Relaxed structures from a DFT study of these cases:
- H2 adsorbed on a full inhibitor layer of acetic acid (bound by AcOH + OH* → C2H3O2* + H2O; 5.7 per nm²) on wurtzite CoO(0001) with 5.7 bridging OH per nm² (a model of cobalt's native oxide)
- the reaction C2H3O2* + H2 → AcOH + H* at a full inhibitor layer of acetic acid (bound by AcOH + OH* → C2H3O2* + H2O; 5.7 per nm²) on wurtzite CoO(0001) with 5.7 bridging OH per nm² (a model of cobalt's native oxide)

They can include metastable forms and reference structures, such as a clean host or a free molecule. Learned potentials proposed many of the starting structures, and made any amorphous part.

A slab (C16Co48H32O64), relaxed in r2SCAN+rVV10 with the first 40 atoms held:
160
Lattice="12.7368 0 0 -6.3684 11.0304 0 0 0 27.5" pbc="T T F"
H 1.754 0.906 6
H 8.122 0.905 6.001
H 0.161 3.662 6
H 6.529 3.664 6.001
H -1.429 6.42 6.001
H 4.937 6.42 6
H -3.023 9.176 6.001
H 3.343 9.177 6.001
O 1.616 0.841 6.953
O 7.983 0.842 6.953
O 4.662 0.851 7.036
O 11.029 0.853 7.035
O 0.023 3.599 6.952
O 3.07 3.609 7.035
O 6.391 3.6 6.953
O 9.437 3.61 7.036
O -1.568 6.356 6.953
O 1.477 6.366 7.035
O 4.799 6.357 6.953
O 7.845 6.368 7.035
O -3.161 9.113 6.953
O -0.115 9.124 7.035
O 3.206 9.114 6.953
O 6.253 9.125 7.036
Co -0.131 1.685 7.573
Co 6.237 1.686 7.574
Co -1.722 4.443 7.574
Co 4.645 4.444 7.574
Co -3.314 7.199 7.574
Co 3.053 7.201 7.574
Co -4.906 9.958 7.574
Co 1.461 9.959 7.574
Co 3.227 1.888 7.74
Co 9.595 1.89 7.74
Co 1.635 4.645 7.739
Co 8.002 4.647 7.74
Co 0.044 7.403 7.741
Co 6.411 7.405 7.739
Co -1.549 10.16 7.74
Co 4.818 10.162 7.739
O -0.063 1.845 9.535
O 6.337 1.811 9.531
O -1.674 4.609 9.527
O 4.719 4.601 9.541
O 3.129 7.339 9.54
O -3.252 7.353 9.537
O -4.762 10.138 9.521
O 1.595 10.103 9.514
O 3.172 1.834 9.688
O 9.535 1.832 9.69
O 1.551 4.574 9.688
O 7.897 4.588 9.677
O -0.024 7.32 9.673
O 6.302 7.342 9.679
O -1.633 10.086 9.682
O 4.774 10.135 9.679
Co 1.523 0.934 10.211
Co 7.915 0.89 10.221
Co 6.282 3.642 10.212
Co -0.103 3.679 10.208
Co -1.672 6.435 10.216
Co 0.011 9.192 10.235
Co 3.163 9.175 10.205
Co 6.397 9.216 10.244
Co 4.771 0.908 10.316
Co 3.162 3.683 10.331
Co 9.505 3.689 10.312
Co 1.572 6.425 10.337
Co 4.69 6.418 10.265
Co 7.915 6.442 10.309
Co -3.245 9.163 10.275
Co 11.132 0.941 10.372
O 3.288 9.155 12.142
O 7.961 0.783 12.161
O 1.509 0.95 12.154
O 6.295 3.534 12.152
O -0.139 3.694 12.152
O 4.726 6.399 12.23
O -1.602 6.45 12.157
O -3.196 9.099 12.238
O 0.054 9.204 12.169
O 6.46 9.24 12.178
O 4.745 0.869 12.278
O 11.086 0.929 12.348
O 3.138 3.666 12.3
O 9.427 3.679 12.265
O 1.537 6.407 12.304
O 7.862 6.419 12.261
Co -1.696 4.635 12.833
Co 6.29 7.411 12.846
Co -1.572 10.032 12.841
Co 6.402 1.719 12.857
Co 3.128 1.797 12.872
Co 9.444 1.829 12.902
Co -0.036 1.89 12.891
Co 1.484 4.54 12.869
Co 4.785 4.545 12.854
Co 7.799 4.558 12.883
Co -3.218 7.265 12.892
Co -0.043 7.392 12.882
Co 3.159 7.354 12.873
Co 1.691 10.005 12.85
Co 4.848 10.081 12.872
Co -4.706 10.167 12.857
O -2.045 4.855 14.74
O 3.056 1.388 14.774
O 6.769 1.644 14.769
O 9.017 1.831 14.803
O 0.082 2.284 14.799
O 1.172 4.259 14.766
O 5.135 4.699 14.758
O 7.385 4.68 14.796
O -3.174 6.806 14.795
O -0.327 7.709 14.797
O 2.915 7.694 14.777
O 6.24 7.817 14.758
O -1.459 9.66 14.754
O 1.933 9.725 14.775
O 5.178 9.806 14.784
O -4.443 10.468 14.77
C 2.528 0.392 15.343
C 0.547 3.327 15.346
C 6.248 4.767 15.347
C -2.693 5.766 15.331
C -0.93 8.677 15.344
C 2.461 8.724 15.346
C 5.834 8.87 15.327
C 7.891 1.684 15.354
C 2.595 0.344 16.844
C 7.877 1.509 16.847
C 0.375 3.458 16.833
C 6.227 5.004 16.831
C -2.891 5.584 16.81
C -1.072 8.651 16.841
C 2.573 8.786 16.844
C 6.146 8.997 16.793
H 7.198 8.758 16.946
H 8.015 0.444 17.043
H 9.533 4.558 16.998
H 6.553 6.032 17
H 0.177 4.498 17.085
H -2.112 8.406 17.068
H 3.326 9.537 17.093
H 1.613 0.613 17.239
H 3.34 1.043 17.217
H -0.424 2.81 17.184
H 5.224 4.873 17.228
H -3.628 6.285 17.194
H 5.927 10 17.15
H -3.549 10.361 17.171
H 6.919 1.814 17.262
H 8.703 2.047 17.308
H 1.314 3.174 17.314
H 6.938 4.347 17.331
H -1.937 5.741 17.318
H 2.867 7.822 17.251
H -0.425 7.9 17.287
H 5.549 8.27 17.348
H 1.629 9.11 17.279
H -0.867 9.64 17.251

A slab (C16Co48H34O64), relaxed in r2SCAN+rVV10 with the first 40 atoms held:
162
Lattice="12.7368 0 0 -6.3684 11.0304 0 0 0 27.5" pbc="T T F"
H 1.754 0.906 6
H 8.122 0.905 6.001
H 0.161 3.662 6
H 6.529 3.664 6.001
H -1.429 6.42 6.001
H 4.937 6.42 6
H -3.023 9.176 6.001
H 3.343 9.177 6.001
O 1.616 0.841 6.953
O 7.983 0.842 6.953
O 4.662 0.851 7.036
O 11.029 0.853 7.035
O 0.023 3.599 6.952
O 3.07 3.609 7.035
O 6.391 3.6 6.953
O 9.437 3.61 7.036
O -1.568 6.356 6.953
O 1.477 6.366 7.035
O 4.799 6.357 6.953
O 7.845 6.368 7.035
O -3.161 9.113 6.953
O -0.115 9.124 7.035
O 3.206 9.114 6.953
O 6.253 9.125 7.036
Co -0.131 1.685 7.573
Co 6.237 1.686 7.574
Co -1.722 4.443 7.574
Co 4.645 4.444 7.574
Co -3.314 7.199 7.574
Co 3.053 7.201 7.574
Co -4.906 9.958 7.574
Co 1.461 9.959 7.574
Co 3.227 1.888 7.74
Co 9.595 1.89 7.74
Co 1.635 4.645 7.739
Co 8.002 4.647 7.74
Co 0.044 7.403 7.741
Co 6.411 7.405 7.739
Co -1.549 10.16 7.74
Co 4.818 10.162 7.739
O -0.063 1.842 9.537
O 6.339 1.805 9.531
O -1.672 4.606 9.528
O 4.722 4.596 9.54
O 3.131 7.34 9.539
O -3.248 7.353 9.536
O -4.76 10.137 9.521
O 1.599 10.098 9.514
O 3.17 1.828 9.688
O 9.54 1.827 9.691
O 1.552 4.571 9.688
O 7.901 4.581 9.676
O -0.024 7.319 9.673
O 6.305 7.339 9.679
O -1.629 10.083 9.682
O 4.775 10.135 9.68
Co 1.521 0.931 10.217
Co 7.92 0.885 10.219
Co 6.286 3.637 10.21
Co -0.102 3.676 10.21
Co -1.671 6.432 10.217
Co 0.014 9.19 10.235
Co 3.168 9.174 10.212
Co 6.398 9.215 10.241
Co 4.772 0.906 10.315
Co 3.165 3.677 10.326
Co 9.509 3.683 10.314
Co 1.574 6.424 10.332
Co 4.691 6.415 10.259
Co 7.92 6.437 10.302
Co -3.242 9.163 10.274
Co 11.136 0.937 10.383
O 3.295 9.156 12.149
O 7.962 0.782 12.16
O 1.502 0.953 12.16
O 6.296 3.533 12.151
O -0.143 3.694 12.155
O -1.604 6.449 12.158
O 4.719 6.392 12.223
O -3.195 9.102 12.235
O 0.058 9.204 12.17
O 6.461 9.237 12.175
O 4.743 0.867 12.277
O 3.138 3.66 12.294
O 9.428 3.672 12.267
O 1.539 6.411 12.298
O 7.87 6.412 12.253
O 11.092 0.924 12.362
Co 4.783 4.54 12.849
Co -1.7 4.635 12.837
Co 6.29 7.401 12.821
Co -1.571 10.03 12.841
Co 6.402 1.717 12.852
Co 3.126 1.794 12.872
Co 9.446 1.823 12.907
Co -0.036 1.896 12.91
Co 1.487 4.542 12.853
Co 7.801 4.554 12.885
Co -3.219 7.268 12.891
Co -0.043 7.39 12.878
Co 3.16 7.354 12.877
Co 1.694 10.005 12.851
Co 4.856 10.075 12.891
Co -4.707 10.167 12.853
O -2.051 4.873 14.744
O 6.241 7.777 14.732
O 3.041 1.395 14.776
O 6.763 1.645 14.764
O 9.01 1.83 14.807
O 0.076 2.317 14.816
O 1.179 4.284 14.753
O 5.131 4.71 14.75
O 7.382 4.687 14.795
O -3.169 6.83 14.797
O -0.314 7.713 14.793
O 2.925 7.702 14.782
O -1.446 9.664 14.754
O 1.949 9.735 14.777
O 5.206 9.779 14.802
O -4.449 10.47 14.767
C 2.504 0.403 15.343
C 0.542 3.37 15.347
C 6.243 4.785 15.341
C -2.682 5.795 15.336
C -0.909 8.685 15.342
C 2.478 8.735 15.35
C 5.849 8.822 15.325
C 7.88 1.688 15.355
H 11.053 0.936 16.628
C 2.543 0.361 16.844
C 0.337 3.536 16.826
C 6.221 5.016 16.826
C -2.855 5.627 16.819
C -1.025 8.672 16.842
C 2.607 8.809 16.846
C 6.175 8.902 16.791
C 7.868 1.542 16.851
H 7.24 8.703 16.914
H 9.443 4.647 17.006
H 6.818 5.9 17.047
H 8.285 0.563 17.092
H -0.687 3.271 17.082
H 0.567 4.555 17.126
H -2.066 8.456 17.092
H 3.397 9.527 17.076
H 1.525 0.481 17.22
H 3.18 1.151 17.237
H 6.855 1.613 17.239
H 5.202 5.146 17.179
H -3.489 6.407 17.233
H -0.786 9.659 17.239
H 5.922 9.877 17.198
H -3.467 10.416 17.171
H 8.517 2.291 17.305
H 6.685 4.168 17.332
H -1.875 5.65 17.299
H 2.866 7.837 17.26
H -0.387 7.909 17.282
H 5.624 8.123 17.32
H 1.685 9.18 17.287
H 11.014 0.916 17.372
H 1.003 2.85 17.354

A slab (C16Co48H34O64), relaxed in r2SCAN+rVV10 with the first 40 atoms held:
162
Lattice="12.7368 0 0 -6.3684 11.0304 0 0 0 27.5" pbc="T T F"
H 1.754 0.906 6
H 8.122 0.905 6.001
H 0.161 3.662 6
H 6.529 3.664 6.001
H -1.429 6.42 6.001
H 4.937 6.42 6
H -3.023 9.176 6.001
H 3.343 9.177 6.001
O 1.616 0.841 6.953
O 7.983 0.842 6.953
O 4.662 0.851 7.036
O 11.029 0.853 7.035
O 0.023 3.599 6.952
O 3.07 3.609 7.035
O 6.391 3.6 6.953
O 9.437 3.61 7.036
O -1.568 6.356 6.953
O 1.477 6.366 7.035
O 4.799 6.357 6.953
O 7.845 6.368 7.035
O -3.161 9.113 6.953
O -0.115 9.124 7.035
O 3.206 9.114 6.953
O 6.253 9.125 7.036
Co -0.131 1.685 7.573
Co 6.237 1.686 7.574
Co -1.722 4.443 7.574
Co 4.645 4.444 7.574
Co -3.314 7.199 7.574
Co 3.053 7.201 7.574
Co -4.906 9.958 7.574
Co 1.461 9.959 7.574
Co 3.227 1.888 7.74
Co 9.595 1.89 7.74
Co 1.635 4.645 7.739
Co 8.002 4.647 7.74
Co 0.044 7.403 7.741
Co 6.411 7.405 7.739
Co -1.549 10.16 7.74
Co 4.818 10.162 7.739
O -0.06 1.842 9.535
O 6.341 1.81 9.53
O -1.67 4.602 9.529
O 4.721 4.594 9.544
O -3.245 7.347 9.537
O 3.125 7.329 9.544
O -4.757 10.13 9.518
O 1.603 10.098 9.513
O 3.176 1.833 9.688
O 9.534 1.83 9.688
O 1.554 4.568 9.69
O 7.9 4.582 9.677
O -0.015 7.309 9.676
O 6.304 7.334 9.679
O -1.624 10.082 9.681
O 4.774 10.124 9.678
Co 1.528 0.926 10.201
Co 7.916 0.885 10.22
Co 6.286 3.638 10.216
Co -0.099 3.676 10.214
Co -1.666 6.428 10.217
Co 0.019 9.183 10.228
Co 3.166 9.163 10.211
Co 6.4 9.209 10.24
Co 4.776 0.906 10.312
Co 3.164 3.68 10.338
Co 9.508 3.685 10.315
Co 4.689 6.413 10.266
Co 7.921 6.437 10.305
Co -3.237 9.159 10.27
Co 11.131 0.932 10.359
Co 1.575 6.412 10.358
O 1.516 0.943 12.143
O 3.29 9.146 12.148
O 7.951 0.785 12.16
O 6.295 3.539 12.159
O -0.143 3.694 12.161
O -1.602 6.446 12.158
O 4.716 6.4 12.231
O -3.187 9.102 12.23
O 0.063 9.193 12.161
O 6.468 9.238 12.173
O 4.75 0.869 12.272
O 11.074 0.915 12.333
O 3.13 3.667 12.31
O 9.429 3.679 12.268
O 1.539 6.387 12.33
O 7.868 6.418 12.256
Co -1.699 4.634 12.847
Co 6.289 7.406 12.831
Co -1.562 10.029 12.828
Co 1.69 10.006 12.843
Co 6.399 1.723 12.866
Co 3.13 1.793 12.863
Co 9.442 1.825 12.894
Co -0.043 1.873 12.851
Co 1.475 4.522 12.913
Co 4.78 4.545 12.854
Co 7.803 4.56 12.89
Co -3.217 7.269 12.887
Co -0.044 7.385 12.883
Co 3.153 7.351 12.897
Co 4.853 10.072 12.871
Co -4.699 10.164 12.854
O 6.265 7.809 14.741
O -1.397 9.697 14.743
O 3.082 1.389 14.765
O 6.775 1.675 14.779
O 9.022 1.862 14.793
O 0.08 2.189 14.766
O 1.167 4.165 14.809
O 7.393 4.72 14.801
O 5.143 4.75 14.751
O -2.033 4.895 14.755
O -3.142 6.858 14.796
O -0.285 7.735 14.798
O 2.953 7.746 14.802
O 1.975 9.778 14.767
O 5.238 9.815 14.78
O -4.381 10.449 14.762
C 2.59 0.374 15.333
C 6.253 4.839 15.342
C -2.643 5.833 15.343
C -0.849 8.729 15.341
C 2.545 8.807 15.35
C 5.894 8.874 15.313
C 7.899 1.731 15.355
C 0.557 3.201 15.356
H 1.431 6.121 16.663
C 2.707 0.313 16.83
C 0.382 3.262 16.847
C 6.228 5.105 16.821
C -2.762 5.713 16.837
C -0.909 8.762 16.843
C 2.768 8.961 16.829
C 6.261 9.005 16.765
C 7.911 1.631 16.855
H 7.319 8.768 16.873
H 6.908 5.927 17.042
H 3.485 9.772 16.971
H 8.424 0.709 17.132
H -0.205 4.147 17.088
H 9.654 4.703 17.09
H 5.219 5.344 17.147
H -1.935 8.533 17.141
H 6.057 10.008 17.13
H 3.529 0.939 17.17
H -0.127 2.373 17.209
H -3.459 6.447 17.234
H -0.679 9.767 17.197
H -3.528 10.315 17.157
H 1.776 0.687 17.262
H 6.9 1.625 17.256
H 8.486 2.46 17.27
H 1.355 3.376 17.326
H -1.777 5.873 17.28
H -0.239 8.028 17.281
H 3.156 8.043 17.262
H 5.692 8.275 17.345
H 1.839 9.247 17.32
H 6.586 4.221 17.351
H 1.442 6.2 17.404

A slab (C16Co48H32O64), relaxed in r2SCAN+rVV10 with the first 40 atoms held:
160
Lattice="12.7368 0 0 -6.3684 11.0304 0 0 0 27.5" pbc="T T F"
H 1.754 0.906 6
H 8.122 0.905 6.001
H 0.161 3.662 6
H 6.529 3.664 6.001
H -1.429 6.42 6.001
H 4.937 6.42 6
H -3.023 9.176 6.001
H 3.343 9.177 6.001
O 1.616 0.841 6.953
O 7.983 0.842 6.953
O 4.662 0.851 7.036
O 11.029 0.853 7.035
O 0.023 3.599 6.952
O 3.07 3.609 7.035
O 6.391 3.6 6.953
O 9.437 3.61 7.036
O -1.568 6.356 6.953
O 1.477 6.366 7.035
O 4.799 6.357 6.953
O 7.845 6.368 7.035
O -3.161 9.113 6.953
O -0.115 9.124 7.035
O 3.206 9.114 6.953
O 6.253 9.125 7.036
Co -0.131 1.685 7.573
Co 6.237 1.686 7.574
Co -1.722 4.443 7.574
Co 4.645 4.444 7.574
Co -3.314 7.199 7.574
Co 3.053 7.201 7.574
Co -4.906 9.958 7.574
Co 1.461 9.959 7.574
Co 3.227 1.888 7.74
Co 9.595 1.89 7.74
Co 1.635 4.645 7.739
Co 8.002 4.647 7.74
Co 0.044 7.403 7.741
Co 6.411 7.405 7.739
Co -1.549 10.16 7.74
Co 4.818 10.162 7.739
O -0.059 1.84 9.536
O 6.34 1.804 9.531
O -1.669 4.602 9.528
O 4.723 4.593 9.542
O -3.247 7.348 9.537
O 3.131 7.333 9.541
O -4.76 10.131 9.521
O 1.599 10.096 9.514
O 3.173 1.826 9.688
O 9.537 1.825 9.69
O 1.555 4.567 9.688
O 7.901 4.581 9.677
O -0.022 7.314 9.674
O 6.305 7.335 9.678
O -1.628 10.08 9.683
O 4.774 10.128 9.679
Co 1.525 0.925 10.213
Co 7.918 0.882 10.221
Co 6.287 3.633 10.212
Co -0.098 3.673 10.212
Co -1.669 6.428 10.218
Co 0.015 9.185 10.235
Co 3.166 9.167 10.209
Co 6.398 9.21 10.243
Co 4.774 0.903 10.316
Co 3.165 3.675 10.33
Co 9.51 3.682 10.311
Co 1.574 6.418 10.338
Co 4.693 6.411 10.263
Co 7.92 6.436 10.306
Co -3.24 9.158 10.274
Co 11.136 0.934 10.37
O 3.288 9.15 12.145
O 7.959 0.781 12.162
O 1.509 0.946 12.155
O 6.297 3.531 12.154
O -0.14 3.691 12.157
O -1.604 6.447 12.159
O 4.723 6.393 12.228
O -3.194 9.1 12.236
O 0.058 9.198 12.17
O 6.459 9.236 12.177
O 4.749 0.867 12.278
O 11.09 0.923 12.346
O 3.138 3.659 12.3
O 9.431 3.676 12.263
O 1.537 6.401 12.305
O 7.865 6.415 12.257
Co -1.696 4.633 12.84
Co 6.289 7.404 12.838
Co -1.568 10.028 12.838
Co 6.404 1.718 12.865
Co 3.13 1.79 12.871
Co 9.448 1.824 12.894
Co -0.035 1.886 12.892
Co 1.486 4.534 12.873
Co 4.785 4.539 12.851
Co 7.803 4.555 12.882
Co -3.219 7.266 12.891
Co 3.159 7.349 12.875
Co -0.044 7.386 12.883
Co 1.692 10.004 12.852
Co 4.848 10.077 12.876
Co -4.708 10.163 12.856
O -2.048 4.868 14.746
O 6.239 7.801 14.749
O 3.053 1.382 14.774
O 6.777 1.647 14.778
O 9.024 1.835 14.794
O 0.083 2.275 14.802
O 1.178 4.247 14.77
O 5.138 4.712 14.752
O 7.389 4.685 14.794
O -3.174 6.821 14.796
O -0.324 7.709 14.798
O 2.912 7.691 14.78
O -1.453 9.662 14.752
O 1.936 9.724 14.777
O 5.18 9.792 14.788
O -4.447 10.463 14.77
C 2.52 0.389 15.343
C 0.547 3.319 15.35
C 6.251 4.783 15.342
C -2.691 5.784 15.334
C -0.926 8.678 15.343
C 2.455 8.719 15.349
C 5.832 8.851 15.325
C 7.902 1.69 15.355
C 2.572 0.351 16.844
C 7.914 1.535 16.85
C 0.363 3.458 16.835
C 6.233 5.021 16.825
C -2.884 5.607 16.815
C -1.067 8.657 16.841
C 2.556 8.775 16.848
C 6.146 8.964 16.792
H 7.205 8.751 16.936
H 9.449 4.611 16.994
H 6.73 5.973 17.017
H 8.275 0.529 17.071
H 0.212 4.506 17.085
H -2.109 8.423 17.069
H 3.362 9.468 17.101
H 1.586 0.623 17.227
H 3.313 1.054 17.22
H -0.469 2.847 17.177
H 5.213 5.05 17.199
H -3.552 6.364 17.217
H -0.853 9.646 17.247
H 5.904 9.955 17.167
H -3.576 10.371 17.183
H 6.916 1.659 17.264
H 8.617 2.24 17.293
H 1.28 3.127 17.329
H 6.803 4.243 17.333
H -1.914 5.667 17.312
H 2.781 7.793 17.257
H -0.426 7.902 17.289
H 5.574 8.21 17.338
H 1.636 9.169 17.275

A slab (C14Co48H30O62), relaxed in r2SCAN+rVV10 with the first 40 atoms held:
154
Lattice="12.7368 0 0 -6.3684 11.0304 0 0 0 27.5" pbc="T T F"
H 1.754 0.906 6
H 8.122 0.905 6.001
H 0.161 3.662 6
H 6.529 3.664 6.001
H -1.429 6.42 6.001
H 4.937 6.42 6
H -3.023 9.176 6.001
H 3.343 9.177 6.001
O 1.616 0.841 6.953
O 7.983 0.842 6.953
O 4.662 0.851 7.036
O 11.029 0.853 7.035
O 0.023 3.599 6.952
O 3.07 3.609 7.035
O 6.391 3.6 6.953
O 9.437 3.61 7.036
O -1.568 6.356 6.953
O 1.477 6.366 7.035
O 4.799 6.357 6.953
O 7.845 6.368 7.035
O -3.161 9.113 6.953
O -0.115 9.124 7.035
O 3.206 9.114 6.953
O 6.253 9.125 7.036
Co -0.131 1.685 7.573
Co 6.237 1.686 7.574
Co -1.722 4.443 7.574
Co 4.645 4.444 7.574
Co -3.314 7.199 7.574
Co 3.053 7.201 7.574
Co -4.906 9.958 7.574
Co 1.461 9.959 7.574
Co 3.227 1.888 7.74
Co 9.595 1.89 7.74
Co 1.635 4.645 7.739
Co 8.002 4.647 7.74
Co 0.044 7.403 7.741
Co 6.411 7.405 7.739
Co -1.549 10.16 7.74
Co 4.818 10.162 7.739
O 6.35 1.805 9.541
O -0.045 1.86 9.532
O -1.68 4.603 9.53
O -3.261 7.345 9.542
O 3.128 7.335 9.53
O -4.752 10.14 9.521
O 1.581 10.105 9.506
O 4.725 4.618 9.551
O 3.182 1.834 9.689
O 9.512 1.818 9.697
O 1.561 4.572 9.688
O 7.894 4.588 9.679
O -0.028 7.308 9.67
O 6.278 7.332 9.687
O -1.641 10.091 9.678
O 4.835 10.165 9.661
Co 3.197 9.2 10.072
Co 1.533 0.935 10.214
Co 6.28 3.64 10.221
Co -0.098 3.691 10.212
Co -1.677 6.43 10.226
Co -0.006 9.182 10.216
Co 4.779 0.909 10.326
Co 7.907 0.871 10.273
Co 3.173 3.682 10.332
Co 9.499 3.68 10.313
Co 1.572 6.423 10.337
Co 4.67 6.425 10.323
Co 7.899 6.442 10.317
Co -3.241 9.157 10.279
Co 6.421 9.202 10.253
Co 11.142 0.965 10.355
O 3.436 9.231 11.976
O 0.036 9.176 12.142
O 7.963 0.662 12.223
O 1.526 0.951 12.159
O 6.282 3.522 12.165
O -0.133 3.715 12.157
O -1.602 6.448 12.165
O -3.169 9.093 12.24
O 6.504 9.226 12.187
O 4.76 0.867 12.288
O 11.11 0.972 12.329
O 3.156 3.658 12.303
O 9.414 3.65 12.269
O 1.542 6.393 12.303
O 7.819 6.423 12.273
O 4.615 6.46 12.302
Co 1.767 9.816 12.738
Co -1.711 4.629 12.832
Co 3.044 7.55 12.812
Co 4.92 10.134 12.842
Co 6.429 1.697 12.866
Co 3.145 1.794 12.888
Co 9.43 1.792 12.887
Co -0.011 1.912 12.888
Co 1.507 4.533 12.872
Co 4.781 4.581 12.854
Co 7.792 4.554 12.881
Co -3.233 7.253 12.876
Co -0.025 7.374 12.921
Co 6.242 7.415 12.88
Co -1.552 10.027 12.856
Co -4.671 10.166 12.859
H 2.147 8.585 13.925
O -2.056 4.865 14.739
O 3.065 1.377 14.792
O 6.793 1.631 14.788
O 9.046 1.734 14.799
O 0.109 2.285 14.8
O 1.199 4.259 14.774
O 7.411 4.639 14.803
O 5.161 4.685 14.758
O -3.198 6.809 14.78
O -0.369 7.7 14.822
O 6.094 7.817 14.792
O -1.361 9.724 14.776
O 5.136 9.857 14.756
O -4.422 10.449 14.772
C -2.694 5.787 15.325
C 5.7 8.889 15.339
C 2.539 0.375 15.353
C 7.92 1.618 15.362
C 0.573 3.325 15.352
C 6.273 4.697 15.355
C -0.859 8.726 15.371
C 0.396 3.457 16.838
C -2.843 5.649 16.815
C 5.892 8.998 16.826
C 2.59 0.321 16.854
C 7.931 1.411 16.852
C 6.238 4.83 16.85
C -0.877 8.768 16.874
H 8.2 0.368 17.043
H 0.137 4.487 17.079
H 9.686 4.609 17.062
H 6.281 5.897 17.08
H 6.89 8.648 17.088
H 1.62 0.646 17.238
H 3.366 0.98 17.236
H -0.366 2.77 17.199
H 5.308 4.426 17.245
H -3.631 6.3 17.186
H -1.869 8.455 17.207
H -0.715 9.787 17.222
H 5.742 10.022 17.157
H -3.616 10.327 17.183
H 6.952 1.61 17.28
H 8.698 2.033 17.311
H 1.349 3.235 17.323
H 7.101 4.348 17.304
H -1.896 5.922 17.286
H -0.135 8.09 17.291
H 5.165 8.349 17.321
